Relaxed point defects in Ba3Sc2O5F2 (I4/mmm)

Each is one defect in a periodic cell, named by the atoms that it adds and removes. Nearby atoms may have rearranged, and its site needn't be the most stable one. Unless it was free, the lattice is the bulk crystal's, which may come from another functional.

One interstitial Cu atom (Ba27CuF18O45Sc18, charge +1), loosely relaxed in r2SCAN:
109
Lattice="12.4594 0 0 0 12.4594 0 6.2297 6.2297 11.0772" pbc="T T T"
O 10.384 2.051 0.003
O 10.384 6.418 0.04
O 10.384 10.204 0.042
Cu 10.389 8.312 0.44
Sc 2.069 2.067 1.989
Sc 6.236 2.066 1.991
Sc 10.383 2.064 1.996
Sc 2.104 6.178 2.003
Sc 6.204 6.178 2.005
Sc 2.107 10.414 2.005
Sc 6.202 10.412 2.006
Sc 10.382 6.197 2.088
Sc 10.384 10.395 2.095
O 4.152 2.068 2.195
O 10.383 4.148 2.188
O 8.288 6.216 2.244
O 12.476 6.221 2.248
O 2.118 8.295 2.165
O 6.186 8.295 2.16
O 8.288 10.378 2.245
O 12.479 10.376 2.247
O 10.382 12.442 2.209
O 8.31 2.066 2.254
O 12.455 2.064 2.257
O 2.077 4.132 2.259
O 6.229 4.131 2.259
O 4.154 6.191 2.285
O 4.154 10.399 2.294
O 2.078 12.461 2.253
O 6.229 12.46 2.256
O 10.384 8.296 2.467
Ba 4.153 4.111 3.915
Ba 8.306 4.131 3.905
Ba 12.462 4.134 3.902
Ba 4.156 8.297 3.905
Ba 8.221 8.292 3.902
Ba 12.543 8.298 3.912
Ba 4.154 12.48 3.911
Ba 8.298 12.468 3.908
Ba 12.469 12.459 3.906
F 10.381 6.093 4.409
F 6.219 6.239 4.419
F 14.545 6.241 4.419
F 6.229 10.354 4.422
F 14.541 10.359 4.422
F 10.378 10.489 4.408
F 6.211 14.525 4.422
F 10.384 14.54 4.409
F 14.55 14.523 4.423
F 8.273 4.138 6.645
F 12.498 4.139 6.643
F 4.154 4.249 6.634
F 8.317 8.293 6.625
F 12.443 8.291 6.628
F 4.153 12.333 6.637
F 8.285 12.459 6.643
F 12.486 12.46 6.644
F 4.157 8.305 6.666
Ba 10.381 6.272 7.127
Ba 10.383 10.312 7.121
Ba 6.284 14.525 7.137
Ba 10.384 14.531 7.142
Ba 14.482 14.527 7.142
Ba 6.19 6.205 7.173
Ba 14.579 6.209 7.173
Ba 6.19 10.388 7.175
Ba 14.575 10.381 7.179
O 16.615 14.524 8.572
O 10.385 12.4 8.734
O 10.384 16.647 8.73
O 8.294 6.233 8.787
O 12.47 6.232 8.785
O 6.213 8.295 8.809
O 14.548 8.293 8.81
O 8.295 10.356 8.782
O 12.468 10.356 8.782
O 16.614 6.178 8.922
O 10.381 8.296 8.86
O 16.615 10.407 8.934
O 6.246 12.478 8.857
O 14.524 12.479 8.859
O 8.369 14.524 8.854
O 12.395 14.524 8.857
O 6.246 16.573 8.861
O 14.521 16.574 8.865
Sc 8.342 12.396 9.019
Sc 12.429 12.395 9.019
Sc 8.343 16.654 9.021
Sc 12.424 16.653 9.023
Sc 8.287 8.294 9.057
Sc 12.474 8.294 9.06
Sc 16.61 8.291 9.091
Sc 16.615 12.517 9.082
Sc 16.614 16.531 9.08
Ba 6.717 14.526 10.983
Ba 14.048 14.521 10.981
Ba 10.387 6.258 11.067
O 8.259 8.299 11.063
O 12.503 8.302 11.066
Ba 10.38 10.336 11.066
Ba 14.554 10.378 11.069
Ba 18.675 10.378 11.073
O 8.38 12.393 11.052
O 12.383 12.391 11.052
Ba 10.378 14.521 11.072
O 8.388 16.655 11.054
O 12.377 16.651 11.055
Ba 14.543 18.67 11.069
Ba 18.678 18.668 11.071

One interstitial Cu atom (Ba27CuF18O45Sc18, charge +3), relaxed in r2SCAN:
109
Lattice="12.4594 0 0 0 12.4594 0 6.2297 6.2297 11.0772" pbc="T T T"
Ba 4.154 0.026 -0.001
O 10.381 2.078 0
O 10.383 6.449 -0.001
Cu 10.382 8.3 0.003
O 10.381 8.304 1.855
Sc 2.082 2.074 2.009
Sc 6.223 2.075 2.009
Sc 10.382 2.075 1.988
Sc 2.118 6.176 2.035
Sc 6.19 6.175 2.035
Sc 2.119 10.434 2.034
Sc 6.191 10.434 2.034
Sc 10.382 6.167 2.054
Sc 10.383 10.442 2.05
O 8.307 2.076 2.242
O 12.457 2.076 2.243
O 10.382 4.167 2.18
O 8.3 6.23 2.228
O 12.466 6.231 2.228
O 2.125 8.305 2.191
O 6.182 8.304 2.19
O 8.3 10.379 2.226
O 12.466 10.378 2.224
O 10.382 12.443 2.175
O 4.153 2.075 2.264
O 2.078 4.136 2.283
O 6.227 4.135 2.286
O 4.154 6.191 2.33
O 4.155 10.42 2.328
O 2.078 12.474 2.285
O 6.228 12.474 2.284
Ba 8.289 4.129 3.912
Ba 12.477 4.13 3.911
Ba 4.154 8.306 3.927
Ba 8.244 8.306 3.876
Ba 12.521 8.306 3.875
Ba 8.29 12.481 3.91
Ba 12.475 12.48 3.909
Ba 4.153 4.111 3.957
Ba 4.153 12.5 3.955
F 10.382 6.402 4.292
F 10.384 10.21 4.289
F 6.253 6.25 4.426
F 14.512 6.249 4.425
F 6.253 10.362 4.426
F 14.513 10.365 4.424
F 10.38 14.534 4.389
F 6.245 14.533 4.472
F 14.519 14.537 4.47
F 8.283 4.134 6.645
F 12.487 4.134 6.646
F 8.29 8.304 6.602
F 12.476 8.304 6.601
F 8.282 12.479 6.644
F 12.486 12.479 6.644
F 4.154 8.304 6.683
F 4.155 3.976 6.782
F 4.151 12.633 6.78
Ba 10.384 6.274 7.113
Ba 10.383 10.337 7.113
Ba 10.383 14.535 7.147
Ba 6.245 6.251 7.162
Ba 14.521 6.251 7.161
Ba 6.245 10.358 7.161
Ba 14.521 10.358 7.16
Ba 6.293 14.535 7.198
Ba 14.473 14.535 7.198
O 10.384 12.417 8.739
O 10.384 16.653 8.74
O 8.308 6.244 8.787
O 12.459 6.244 8.788
O 6.227 8.305 8.832
O 10.383 8.305 8.812
O 14.538 8.305 8.83
O 8.308 10.365 8.788
O 12.458 10.365 8.785
O 6.236 12.461 8.843
O 14.531 12.462 8.844
O 6.236 16.608 8.845
O 14.531 16.607 8.844
O 16.613 6.213 8.899
O 16.613 10.396 8.895
O 8.356 14.535 8.878
O 12.411 14.534 8.877
Sc 8.348 12.406 9.035
Sc 12.42 12.405 9.034
Sc 16.613 12.397 9.021
Sc 8.348 16.664 9.036
Sc 12.42 16.664 9.035
Sc 16.613 16.671 9.022
Sc 8.311 8.304 9.063
Sc 12.454 8.305 9.063
Sc 16.612 8.306 9.088
O 16.613 14.533 9.226
Ba 6.28 6.261 11.076
Ba 14.484 6.261 11.075
O 8.29 8.303 11.075
O 12.475 8.307 11.075
Ba 6.281 10.35 11.076
Ba 10.382 10.355 11.076
Ba 14.485 10.35 11.075
O 8.397 12.4 11.074
O 12.37 12.398 11.074
Ba 6.808 14.535 11.069
Ba 10.383 14.534 11.072
Ba 13.959 14.535 11.069
O 16.612 16.382 11.075
O 8.397 16.672 11.074
O 12.37 16.669 11.074

One interstitial Cu atom (Ba27CuF18O45Sc18, charge -1), loosely relaxed in r2SCAN:
109
Lattice="12.4594 0 0 0 12.4594 0 6.2297 6.2297 11.0772" pbc="T T T"
Sc 6.186 2.084 1.948
Sc 6.188 6.248 1.937
Sc 10.331 6.247 1.902
Sc 6.186 10.411 1.948
Sc 2.033 2.093 1.973
Sc 10.342 2.096 1.951
Sc 2.037 6.246 1.988
Sc 2.033 10.4 1.973
Sc 10.342 10.397 1.953
O 4.12 6.246 2.118
O 8.252 6.247 2.111
O 4.113 2.083 2.197
O 8.261 2.073 2.19
O 12.417 2.062 2.185
O 2.037 4.165 2.219
O 6.173 4.164 2.179
O 10.34 4.165 2.192
O 2.037 8.328 2.217
O 6.173 8.332 2.18
O 10.34 8.328 2.193
O 4.112 10.413 2.195
O 8.261 10.42 2.189
O 12.416 10.431 2.188
O 2.042 12.477 2.217
O 6.18 12.478 2.216
O 10.338 12.476 2.197
O 12.414 6.246 2.253
Ba 4.123 8.32 3.849
Ba 8.192 4.117 3.851
Ba 12.458 4.121 3.908
Ba 4.124 4.175 3.851
Ba 8.193 8.376 3.85
Ba 12.459 8.37 3.909
Ba 4.11 12.477 3.865
Ba 8.273 12.476 3.856
Ba 12.407 12.479 3.858
F 14.827 6.248 4.331
F 6.147 6.247 4.364
F 6.171 10.417 4.395
F 10.329 10.438 4.392
F 14.513 10.423 4.399
F 6.171 14.538 4.395
F 10.328 14.517 4.391
F 14.513 14.531 4.4
Cu 10.257 6.245 4.549
F 12.403 6.244 5.527
F 8.22 4.106 6.648
F 4.131 4.167 6.591
F 4.136 8.327 6.589
F 8.217 8.391 6.648
F 4.112 12.478 6.592
F 8.274 12.475 6.594
F 12.412 12.476 6.617
F 12.427 3.829 6.694
F 12.426 8.663 6.693
Ba 6.215 6.247 7.131
Ba 14.499 6.245 7.088
Ba 6.201 10.393 7.132
Ba 10.337 10.402 7.143
Ba 14.494 10.414 7.137
Ba 10.338 14.549 7.141
Ba 14.493 14.539 7.137
Ba 6.203 14.561 7.131
Ba 10.365 6.247 7.328
O 12.46 6.246 8.814
O 16.605 6.248 8.797
O 6.19 8.332 8.801
O 10.344 8.344 8.847
O 14.506 8.326 8.775
O 8.26 10.406 8.819
O 16.582 10.4 8.772
O 6.198 12.477 8.752
O 10.338 12.476 8.8
O 14.503 12.477 8.787
O 8.261 14.546 8.82
O 16.582 14.554 8.772
O 6.19 16.622 8.796
O 10.344 16.608 8.848
O 14.508 16.626 8.779
O 8.231 6.248 8.861
O 12.426 10.415 8.88
O 12.426 14.536 8.881
Sc 12.439 8.348 9.035
Sc 16.575 8.322 9.024
Sc 12.42 12.475 9.049
Sc 16.587 12.477 9.001
Sc 12.44 16.604 9.034
Sc 16.577 16.633 9.026
Sc 8.256 8.337 9.058
Sc 8.261 12.475 9.056
Sc 8.255 16.617 9.058
Ba 14.499 6.246 11.01
Ba 18.643 6.248 11.036
O 12.435 8.305 11.036
O 16.566 8.328 11.027
Ba 10.347 10.408 11.042
Ba 14.49 10.407 11.028
O 12.422 12.476 11.032
O 16.611 12.476 10.991
Ba 10.349 14.545 11.044
Ba 14.49 14.546 11.029
O 12.435 16.648 11.036
O 16.569 16.625 11.028
Ba 10.34 6.247 11.068
O 8.256 8.333 11.055
Ba 18.65 10.396 11.054
O 8.225 12.476 11.054
Ba 18.65 14.556 11.056
O 8.254 16.62 11.055

One interstitial Cu atom (Ba27CuF18O45Sc18, charge -3, atomic moments summing to 0.8 μB), loosely relaxed in r2SCAN:
109
Lattice="12.4594 0 0 0 12.4594 0 6.2297 6.2297 11.0772" pbc="T T T"
Ba 8.297 8.31 0.002
Ba 12.417 8.317 0.029
Ba 8.299 12.435 -0.001
Ba 12.418 12.428 0.027
Sc 10.355 2.08 1.949
Sc 10.354 6.207 1.947
Sc 2.032 2.055 1.988
Sc 6.197 2.073 1.96
Sc 2.031 6.23 1.988
Sc 6.198 6.215 1.959
O 10.33 8.252 2.043
Sc 2.056 10.373 1.989
Sc 6.2 10.373 1.958
Sc 10.335 10.373 2.005
O 10.33 12.494 2.043
O 4.135 10.372 2.101
O 8.245 10.374 2.146
O 12.456 10.375 2.125
O 4.12 2.08 2.194
O 8.268 2.117 2.174
O 12.428 2.092 2.204
O 2.051 4.142 2.202
O 6.176 4.144 2.203
O 10.36 4.144 2.217
O 4.12 6.206 2.193
O 8.269 6.171 2.173
O 12.427 6.194 2.206
O 2.052 8.293 2.223
O 6.172 8.287 2.183
O 2.053 12.453 2.227
O 6.172 12.459 2.179
Ba 4.116 4.144 3.872
Ba 8.279 4.143 3.853
Ba 12.424 4.142 3.855
Ba 8.225 8.233 3.921
Ba 4.125 8.295 3.856
Ba 12.351 8.327 3.946
Ba 12.353 12.423 3.948
Ba 4.127 12.451 3.858
Ba 8.223 12.516 3.921
F 6 10.374 4.349
F 14.882 10.374 4.336
F 10.323 6.126 4.381
F 14.562 6.139 4.422
F 6.166 6.163 4.412
F 6.165 14.585 4.412
F 10.326 14.621 4.382
F 14.562 14.609 4.421
Cu 10.037 10.38 4.627
F 12.53 10.375 5.585
F 4.13 4.144 6.606
F 8.278 4.142 6.603
F 12.434 4.145 6.609
F 4.165 8.256 6.594
F 4.165 12.491 6.593
F 8.111 8.038 6.715
F 12.487 7.958 6.737
F 8.118 12.713 6.715
F 12.486 12.792 6.736
Ba 10.351 6.249 7.135
Ba 6.318 10.373 7.084
Ba 14.557 10.373 7.112
Ba 10.351 14.498 7.135
Ba 6.201 6.201 7.16
Ba 14.519 6.21 7.159
Ba 6.203 14.545 7.161
Ba 14.518 14.537 7.158
Ba 10.436 10.371 7.297
O 16.596 6.225 8.814
O 6.21 8.297 8.82
O 14.536 8.291 8.796
O 16.649 10.374 8.758
O 6.211 12.449 8.817
O 14.536 12.456 8.793
O 16.596 14.524 8.813
O 6.21 16.604 8.808
O 10.36 16.603 8.786
O 14.517 16.603 8.784
O 8.287 6.201 8.854
O 12.444 6.198 8.883
O 10.366 8.255 8.867
O 8.271 10.371 8.861
O 12.527 10.373 8.877
O 10.366 12.489 8.866
O 8.287 14.543 8.86
O 12.444 14.546 8.884
Sc 16.608 8.312 9.033
Sc 16.608 12.436 9.032
Sc 16.592 16.604 9.047
Sc 8.273 8.27 9.065
Sc 12.466 8.265 9.055
Sc 8.273 12.473 9.065
Sc 12.466 12.479 9.055
Sc 8.286 16.603 9.073
Sc 12.435 16.602 9.06
O 16.59 8.369 11.023
Ba 6.212 10.373 11.031
Ba 14.502 10.371 11.028
O 16.593 12.378 11.021
O 12.442 16.602 11.041
O 16.586 16.603 11.012
O 8.273 8.288 11.067
O 12.444 8.298 11.052
Ba 10.347 10.372 11.062
O 12.442 12.448 11.051
O 8.272 12.454 11.067
Ba 10.362 14.534 11.054
O 8.29 16.605 11.057
Ba 10.363 18.674 11.052

One interstitial Cu atom (Ba27CuF18O45Sc18, charge -2, atomic moments summing to 0.4 μB), loosely relaxed in r2SCAN:
109
Lattice="12.4594 0 0 0 12.4594 0 6.2297 6.2297 11.0772" pbc="T T T"
Ba 12.417 8.299 0.017
Ba 12.417 12.446 0.017
Sc 10.353 6.21 1.948
Sc 2.044 2.063 1.979
Sc 6.195 2.076 1.956
Sc 10.353 2.077 1.95
Sc 2.043 6.223 1.978
Sc 6.195 6.213 1.956
Sc 2.043 10.373 2.003
Sc 6.201 10.373 1.959
Sc 10.336 10.372 1.972
O 10.347 8.265 2.089
O 4.13 10.372 2.122
O 8.256 10.374 2.135
O 10.346 12.481 2.1
O 4.123 2.078 2.209
O 8.268 2.097 2.191
O 12.431 2.101 2.19
O 2.054 4.143 2.219
O 6.186 4.144 2.214
O 10.352 4.143 2.199
O 4.122 6.208 2.208
O 8.268 6.192 2.192
O 12.431 6.185 2.191
O 2.051 8.291 2.217
O 6.18 8.288 2.181
O 2.053 12.455 2.219
O 6.177 12.458 2.176
O 12.427 10.376 2.267
Ba 4.12 4.143 3.87
Ba 8.286 4.144 3.858
Ba 12.418 4.142 3.862
Ba 8.236 8.239 3.887
Ba 4.138 8.304 3.852
Ba 12.416 8.258 3.948
Ba 4.139 12.443 3.855
Ba 8.231 12.513 3.888
Ba 12.419 12.495 3.951
F 14.876 10.373 4.347
F 10.337 6.127 4.377
F 6.178 6.186 4.41
F 14.53 6.183 4.415
F 6.146 10.375 4.376
F 6.179 14.562 4.411
F 10.338 14.629 4.378
F 14.532 14.562 4.416
Cu 10.234 10.391 4.63
F 12.478 10.376 5.536
F 4.126 4.143 6.609
F 8.283 4.141 6.599
F 12.426 4.143 6.623
F 4.155 8.271 6.6
F 4.158 12.477 6.601
F 12.49 7.96 6.729
F 8.121 8.202 6.672
F 8.111 12.549 6.676
F 12.495 12.788 6.731
Ba 10.353 6.239 7.136
Ba 6.249 10.373 7.135
Ba 14.517 10.373 7.104
Ba 10.353 14.505 7.135
Ba 6.207 6.223 7.152
Ba 14.514 6.205 7.156
Ba 6.208 14.523 7.154
Ba 14.515 14.541 7.156
Ba 10.396 10.368 7.295
O 8.278 6.209 8.82
O 16.593 6.222 8.806
O 6.201 8.29 8.832
O 14.523 8.294 8.799
O 12.475 10.371 8.837
O 16.627 10.372 8.768
O 6.201 12.454 8.834
O 10.357 12.482 8.847
O 14.523 12.452 8.799
O 8.279 14.535 8.826
O 16.593 14.525 8.81
O 6.207 16.604 8.782
O 10.352 16.603 8.81
O 14.518 16.603 8.804
O 12.439 6.199 8.886
O 10.357 8.257 8.85
O 8.256 10.371 8.861
O 12.438 14.545 8.886
Sc 12.454 8.266 9.047
Sc 16.592 8.306 9.037
Sc 16.593 12.44 9.037
Sc 12.454 12.477 9.046
Sc 16.599 16.604 9.045
Sc 8.269 8.279 9.061
Sc 8.268 12.464 9.06
Sc 8.275 16.602 9.069
Sc 12.431 16.601 9.067
O 12.438 8.31 11.047
O 16.578 8.339 11.028
Ba 14.507 10.373 11.022
Ba 18.659 10.373 11.042
O 12.437 12.435 11.046
O 16.578 12.403 11.027
O 12.441 16.601 11.047
O 16.613 16.606 11.024
O 8.278 8.285 11.06
Ba 10.35 10.373 11.065
O 8.278 12.456 11.06
Ba 10.361 14.537 11.058
Ba 14.518 14.534 11.07
O 8.238 16.604 11.065
Ba 10.362 18.67 11.057
Ba 14.518 18.67 11.069

One interstitial Cu atom (Ba27CuF18O45Sc18, atomic moments summing to 0.6 μB), loosely relaxed in r2SCAN:
109
Lattice="12.4594 0 0 0 12.4594 0 6.2297 6.2297 11.0772" pbc="T T T"
Sc 10.35 6.246 1.849
Sc 6.19 2.083 1.947
Sc 6.19 10.413 1.946
Sc 2.051 2.083 1.954
Sc 10.346 2.1 1.966
Sc 2.033 6.246 1.987
Sc 6.2 6.247 1.965
Sc 2.051 10.411 1.953
Sc 10.346 10.389 1.967
O 4.126 6.247 2.131
O 4.122 2.083 2.192
O 8.27 2.089 2.201
O 12.425 2.059 2.17
O 2.051 4.163 2.204
O 6.19 4.165 2.189
O 8.293 6.247 2.237
O 2.052 8.33 2.203
O 6.19 8.33 2.187
O 4.122 10.412 2.191
O 8.27 10.405 2.201
O 12.425 10.434 2.17
O 2.055 12.477 2.202
O 6.194 12.477 2.212
O 10.337 12.475 2.174
O 10.359 4.195 2.312
O 12.4 6.245 2.31
O 10.36 8.295 2.314
Ba 4.131 8.32 3.85
Ba 12.533 4.05 3.891
Ba 8.185 4.104 3.867
Ba 4.132 4.175 3.851
Ba 8.185 8.388 3.867
Ba 12.534 8.439 3.89
Ba 4.122 12.477 3.865
Ba 8.28 12.477 3.863
Ba 12.415 12.477 3.854
F 14.756 6.246 4.345
F 6.142 6.248 4.379
F 6.181 10.41 4.391
F 14.516 10.426 4.386
F 10.352 10.457 4.395
F 6.181 14.543 4.391
F 10.351 14.493 4.394
F 14.518 14.528 4.387
Cu 10.432 6.245 4.463
F 12.154 6.246 5.387
F 8.24 4.146 6.641
F 4.115 4.179 6.599
F 4.118 8.314 6.598
F 8.24 8.347 6.642
F 4.115 12.478 6.595
F 8.287 12.475 6.606
F 12.403 12.476 6.623
F 12.438 3.878 6.679
F 12.436 8.615 6.679
Ba 6.183 6.246 7.142
Ba 14.455 6.246 7.088
Ba 6.196 10.394 7.129
Ba 14.488 10.412 7.135
Ba 10.342 14.539 7.15
Ba 14.486 14.542 7.135
Ba 6.197 14.561 7.128
Ba 10.341 10.413 7.152
Ba 10.294 6.248 7.328
O 12.422 6.247 8.774
O 16.573 6.248 8.808
O 6.179 8.336 8.806
O 10.334 8.339 8.834
O 14.494 8.321 8.784
O 8.254 10.405 8.817
O 16.572 10.4 8.767
O 6.193 12.477 8.756
O 10.341 12.477 8.834
O 14.498 12.477 8.779
O 8.254 14.548 8.816
O 16.572 14.555 8.766
O 6.179 16.618 8.803
O 10.334 16.614 8.833
O 14.494 16.632 8.785
O 8.21 6.248 8.867
O 12.421 10.412 8.878
O 12.421 14.54 8.879
Sc 12.426 8.341 9.028
Sc 16.562 8.326 9.032
Sc 16.579 12.478 8.979
Sc 12.426 16.613 9.027
Sc 16.563 16.63 9.033
Sc 8.25 8.337 9.053
Sc 8.259 12.476 9.054
Sc 12.425 12.475 9.064
Sc 8.249 16.618 9.052
Ba 14.505 6.247 11.014
Ba 18.643 6.248 11.039
O 8.261 8.338 11.045
O 12.436 8.298 11.032
O 16.559 8.372 11.043
Ba 6.207 10.384 11.025
Ba 10.348 10.408 11.046
Ba 14.47 10.389 11.006
O 16.593 12.478 10.978
Ba 10.349 14.545 11.047
Ba 6.208 14.57 11.026
Ba 14.469 14.565 11.008
O 8.261 16.616 11.044
O 16.56 16.581 11.043
O 12.435 16.657 11.032
Ba 10.342 6.248 11.057
O 8.208 12.476 11.058
O 12.471 12.475 11.057

One interstitial Cu atom (Ba27CuF18O45Sc18, charge +2, atomic moments summing to 0.9 μB), loosely relaxed in r2SCAN:
109
Lattice="12.4594 0 0 0 12.4594 0 6.2297 6.2297 11.0772" pbc="T T T"
Ba 4.154 0.03 0.001
Ba 4.152 4.121 0
Ba 4.154 8.305 0
Cu 10.381 8.303 -0.001
Sc 2.076 2.074 2.004
Sc 6.228 2.075 2.004
Sc 10.382 2.076 1.993
Sc 2.114 6.176 2.035
Sc 6.195 6.176 2.034
Sc 10.384 6.188 2.027
O 10.382 8.305 1.982
Sc 2.114 10.433 2.034
Sc 6.194 10.432 2.033
Sc 10.383 10.423 2.025
O 8.305 2.076 2.249
O 12.458 2.076 2.25
O 10.382 4.159 2.212
O 8.292 6.222 2.226
O 12.476 6.223 2.226
O 2.121 8.305 2.189
O 6.186 8.304 2.189
O 8.291 10.387 2.225
O 12.475 10.387 2.224
O 10.382 12.453 2.211
O 4.152 2.075 2.256
O 2.08 4.135 2.283
O 6.224 4.134 2.286
O 4.154 6.192 2.327
O 4.154 10.418 2.325
O 2.08 12.474 2.283
O 6.225 12.474 2.283
Ba 8.304 4.142 3.911
Ba 12.461 4.141 3.909
Ba 4.153 8.307 3.922
Ba 8.282 8.304 3.863
Ba 12.484 8.305 3.862
Ba 8.303 12.47 3.909
Ba 12.462 12.47 3.909
Ba 4.152 4.11 3.953
Ba 4.152 12.499 3.954
F 10.384 6.346 4.326
F 10.383 10.264 4.325
F 6.25 6.252 4.423
F 14.515 6.25 4.423
F 6.25 10.36 4.423
F 14.513 10.362 4.422
F 10.379 14.536 4.406
F 6.237 14.533 4.471
F 14.526 14.537 4.469
F 8.288 4.131 6.648
F 12.482 4.131 6.649
F 8.297 8.306 6.605
F 12.466 8.304 6.604
F 8.29 12.481 6.648
F 12.481 12.48 6.647
F 4.155 4.032 6.746
F 4.154 8.305 6.667
F 4.155 12.575 6.746
Ba 10.381 6.272 7.113
Ba 10.382 10.338 7.114
Ba 10.383 14.537 7.146
Ba 6.235 6.239 7.162
Ba 14.532 6.241 7.163
Ba 6.234 10.371 7.162
Ba 14.532 10.369 7.161
Ba 6.258 14.534 7.21
Ba 14.509 14.534 7.21
O 10.384 12.421 8.745
O 10.384 16.649 8.747
O 8.313 6.246 8.789
O 12.453 6.245 8.788
O 6.229 8.306 8.824
O 10.383 8.305 8.82
O 14.536 8.305 8.824
O 8.313 10.364 8.79
O 12.453 10.364 8.787
O 6.246 12.452 8.846
O 14.523 12.451 8.845
O 6.246 16.617 8.846
O 14.522 16.617 8.845
O 16.614 6.222 8.861
O 16.613 10.388 8.86
O 8.354 14.535 8.883
O 12.413 14.534 8.882
Sc 8.344 12.406 9.036
Sc 12.425 12.405 9.035
Sc 16.614 12.417 9.047
Sc 8.344 16.663 9.037
Sc 12.425 16.662 9.036
Sc 16.614 16.651 9.047
Sc 8.306 8.304 9.07
Sc 12.458 8.305 9.07
Sc 16.612 8.305 9.082
O 16.614 14.534 9.091
Ba 6.25 6.241 11.075
Ba 14.514 6.24 11.075
O 8.289 8.304 11.075
O 12.474 8.306 11.075
O 16.611 8.307 11.076
Ba 6.251 10.371 11.076
Ba 14.514 10.37 11.074
O 8.398 12.403 11.074
O 12.37 12.4 11.073
O 16.613 12.57 11.076
Ba 6.775 14.534 11.074
Ba 13.99 14.534 11.073
O 16.612 16.496 11.075
O 8.396 16.667 11.074
O 12.371 16.666 11.073
